Relaxed point defects in InGa3O6 (P-1)

Each is one defect in a periodic cell, named by the atoms that it adds and removes. Nearby atoms may have rearranged, and its site needn't be the most stable one. Unless it was free, the lattice is the bulk crystal's, which may come from another functional.

One interstitial Ga atom (Ga25In8O48, charge +3), loosely relaxed in r2SCAN:
81
Lattice="-1.5567 7.6273 5.7472 7.8811 6.3026 0.0064 -7.8362 4.9696 -5.7348" pbc="T T T"
Ga -3.11 7.035 -4.807
In -6.28 7.185 -4.631
O -1.721 11.439 -4.439
O -6.321 5.119 -4.17
Ga -0.114 10.54 -4.089
Ga -4.769 4.175 -4.042
Ga -3.357 9.664 -3.713
O -1.767 7.726 -3.527
O -4.465 7.861 -3.489
O -7.975 7.514 -3.438
O -1.879 3.613 -2.251
O -6.34 10.041 -2.293
O -0.122 10.007 -2.314
O 3.418 9.934 -2.23
Ga 4.694 8.493 -2.123
O -2.993 9.911 -2.016
Ga -1.512 7.239 -1.751
Ga -4.694 7.188 -1.739
Ga -3.044 13.229 -1.679
Ga 0.04 13.36 -1.66
O -0.034 6.142 -1.556
Ga 1.674 6.928 -1.62
O 1.673 12.449 -1.583
O -3.098 6.251 -1.457
O -4.705 12.453 -1.516
O 3.203 5.926 -1.279
O -1.476 12.319 -1.293
In -0.033 4.053 -1.093
In 1.567 10.343 -1.102
Ga -7.808 10.368 -1.044
In -4.733 10.433 -0.955
Ga -1.483 10.393 -0.961
Ga -3.155 4.535 -0.819
O 0.105 14.706 -0.367
O -0.15 1.993 -0.335
O 4.738 8.187 -0.304
O -4.802 8.336 -0.311
O 1.589 8.29 -0.319
O -1.429 8.429 -0.339
O -3.167 14.544 -0.333
Ga 4.769 6.248 -0.189
O 4.694 4.248 0.241
O 1.608 4.229 0.345
O -1.475 16.851 0.336
O -1.678 4.176 0.369
O -6.372 10.457 0.448
O -0.026 10.453 0.419
O 3.228 10.601 0.351
O -3.052 10.56 0.463
In -3.091 8.444 1.091
Ga -0.009 8.472 1.096
Ga 6.305 8.468 1.125
Ga 1.547 14.757 1.051
In 3.155 8.51 1.226
In -1.509 14.855 1.157
O 0.036 6.511 1.302
O 1.522 12.818 1.324
O -3.115 6.358 1.436
O -4.771 12.819 1.414
O 3.358 6.239 1.468
O -1.583 12.766 1.592
Ga -1.479 5.516 1.692
Ga 1.598 5.567 1.67
Ga 0.005 11.8 1.702
Ga -3.176 11.89 1.719
Ga 3.091 11.926 1.724
O -4.838 8.775 2.22
O 1.426 8.818 2.308
O 4.882 8.904 2.334
O -1.457 8.77 2.372
O 0.193 15.16 2.381
O 2.994 11.2 3.395
O 6.521 11.293 3.431
O 0.076 11.269 3.453
Ga -1.617 8.236 4.129
Ga 1.507 8.365 4.075
O 4.633 13.674 4.288
O 0.003 7.355 4.471
In 4.772 11.559 4.493
Ga 1.544 11.62 4.607
O 1.651 9.71 5.389

One interstitial Ga atom (Ga25In8O48, charge +1), loosely relaxed in r2SCAN:
81
Lattice="-1.5567 7.6273 5.7472 7.8811 6.3026 0.0064 -7.8362 4.9696 -5.7348" pbc="T T T"
O -3.002 9.202 -5.165
Ga -3.12 7.153 -4.657
In -6.245 7.168 -4.631
O -1.471 11.567 -4.385
O -6.222 5.1 -4.175
Ga 0.043 10.546 -4.056
Ga -2.943 10.575 -3.893
O -1.707 7.496 -3.416
O -7.939 7.588 -3.449
O -4.561 7.576 -3.449
O -1.693 3.721 -2.294
O -0.091 9.961 -2.315
O 3.34 9.962 -2.254
O -2.941 9.996 -2.192
O -6.389 10.076 -2.214
Ga -4.658 7.018 -1.7
Ga 1.541 7.227 -1.674
Ga 4.747 7.342 -1.738
Ga 0.013 13.408 -1.687
Ga -1.59 7.108 -1.639
O -4.619 12.312 -1.614
Ga -3.046 13.299 -1.626
O 0.024 6.206 -1.47
O 1.598 12.48 -1.476
O 3.175 6.454 -1.36
O -3.108 6.06 -1.335
O -1.474 12.345 -1.31
In 0.013 4.112 -1.122
In 1.605 10.403 -1.147
Ga -3.1 4.123 -1.027
Ga -7.879 10.318 -0.998
In -4.662 10.299 -1.023
Ga -1.487 10.385 -1.014
Ga 3.213 4.854 -0.377
O -1.462 8.451 -0.351
O -6.178 14.446 -0.385
O 0.092 14.717 -0.35
O -0.034 2.042 -0.348
O -4.754 8.28 -0.328
O 4.859 8.519 -0.322
O -3.232 14.63 -0.342
O 1.503 8.393 -0.198
O 3.241 10.595 0.284
O -1.505 16.882 0.346
O -1.595 4.226 0.407
O -6.338 10.473 0.395
O -0.012 10.504 0.363
O -3.005 10.597 0.388
O 1.515 4.343 0.483
In -3.082 8.563 1.133
Ga 0.004 8.594 1.123
Ga 6.34 8.557 1.069
Ga 1.58 14.845 1.083
In -1.57 14.887 1.137
In 3.193 8.569 1.179
O 3.194 6.315 1.345
O -4.719 12.815 1.327
O -0.008 6.648 1.445
O 1.588 12.896 1.409
O -3.063 6.505 1.466
Ga 3.205 11.967 1.517
O -1.58 12.829 1.47
Ga -0.007 11.921 1.552
Ga -1.508 5.541 1.723
Ga -6.208 11.763 1.729
Ga -3.154 11.902 1.713
Ga 1.484 5.637 1.807
O -4.819 9 2.222
O 4.905 8.736 2.328
O 0.133 15.295 2.309
O -1.414 8.881 2.358
O 1.487 8.991 2.509
O 3.341 10.997 3.073
O -0.088 11.178 3.212
O 6.42 11.317 3.481
Ga 1.634 10.748 3.816
Ga -1.564 8.337 4.095
Ga 1.546 8.039 4.157
O 4.654 13.827 4.203
O -0.073 7.279 4.453
In 4.662 11.729 4.591

One interstitial Ga atom (Ga25In8O48, charge +2, atomic moments summing to 0.8 μB), loosely relaxed in r2SCAN:
81
Lattice="-1.5567 7.6273 5.7472 7.8811 6.3026 0.0064 -7.8362 4.9696 -5.7348" pbc="T T T"
O -3.173 9.148 -5.298
Ga -3.088 7.144 -4.757
In -6.271 7.162 -4.628
O -1.568 11.579 -4.388
O -6.278 5.101 -4.218
Ga -3.095 10.599 -4.129
Ga -0.036 10.569 -4.069
Ga -4.723 4.153 -4.01
O -1.725 7.456 -3.469
O -7.942 7.559 -3.436
O -4.552 7.373 -3.253
O -0.248 9.949 -2.354
O -1.653 3.613 -2.329
O -6.157 10.052 -2.323
O -3.224 10.076 -2.292
Ga -4.678 8.895 -2.231
O 3.317 10.231 -2.224
O -4.708 12.825 -1.829
Ga -2.994 13.53 -1.788
Ga 1.665 6.972 -1.692
Ga -1.532 7.061 -1.688
Ga -0.028 13.36 -1.666
O 0.045 6.126 -1.525
O 1.46 12.299 -1.472
O 3.234 6.034 -1.386
Ga -4.667 6.393 -1.428
O -1.596 12.358 -1.389
O -2.936 5.909 -1.298
In 1.482 10.226 -1.152
In 0.049 4.049 -1.137
Ga -3.026 3.991 -1.026
Ga -7.806 10.404 -1.025
Ga -1.572 10.4 -1.031
In -4.715 11.154 -0.734
O -4.736 8.117 -0.508
O -0.041 1.991 -0.358
O 1.521 8.271 -0.357
O -1.539 8.422 -0.422
O 4.784 8.434 -0.417
O 0.143 14.727 -0.389
O -3.12 14.665 -0.33
O -0.108 10.462 0.348
O 3.213 10.662 0.29
O -1.543 4.152 0.364
O 1.69 4.279 0.387
O -6.349 10.465 0.389
O -3.02 10.584 0.358
O -1.441 16.897 0.35
Ga -0.051 8.517 1.016
Ga 6.345 8.546 1.023
In -3.126 8.481 1.086
In 3.175 8.621 1.127
Ga 1.564 14.755 1.05
O -4.699 12.707 1.15
In -1.497 14.84 1.153
O -0.036 6.573 1.347
O 3.166 6.543 1.401
O 1.587 12.828 1.367
O -3.117 6.41 1.532
O -1.458 12.746 1.527
Ga 1.551 5.694 1.594
Ga -1.528 5.473 1.684
Ga 0.099 11.74 1.704
Ga -3.062 11.89 1.737
Ga 3.139 11.855 1.735
O -4.853 8.884 2.201
O 1.39 9.054 2.16
O 4.932 9.076 2.212
O -1.446 8.889 2.295
O 0.199 15.255 2.335
O 0.224 11.279 3.492
O 3.055 11.266 3.473
O 6.518 11.369 3.476
Ga 1.459 8.69 3.935
Ga -1.505 8.317 4.037
Ga 3.161 14.743 4.003
O 4.732 13.803 4.226
O 0.12 7.413 4.351
In 4.757 11.747 4.63
Ga 1.645 11.75 4.74
O 1.662 9.777 5.442
